Relaxed surfaces of InGeS3 (R-3)

Miller indices refer to the conventional cell with roughly a = 6.3 Å, c = 21.9 Å. A slab's termination, or an adsorbate's site, needn't be the most stable one. Unless it was free, the lattice is the bulk crystal's, which may come from another functional.

A (0001) slab (4 Ge, 4 In and 12 S atoms), relaxed in r2SCAN:
20
Lattice="6.3265 0 0 -3.1632 5.4789 0 0 0 24.4483" pbc="T T F"
S 2.164 0.003 7.171
S 5.242 1.873 7.171
S 2.083 3.603 7.171
Ge 0 0 7.7
In 0 3.653 8.846
In 3.163 1.826 8.854
Ge 0 0 10.039
S 1.082 1.881 10.542
S -2.075 3.602 10.542
S 0.993 5.475 10.542
S 2.075 0.051 13.907
S 5.245 1.771 13.907
S 2.17 3.656 13.907
Ge 0 3.653 14.409
In 0 0 15.602
In 3.163 1.826 15.594
Ge 0 3.653 16.749
S 4.243 0.049 17.277
S 1.084 1.779 17.277
S 4.162 3.65 17.277
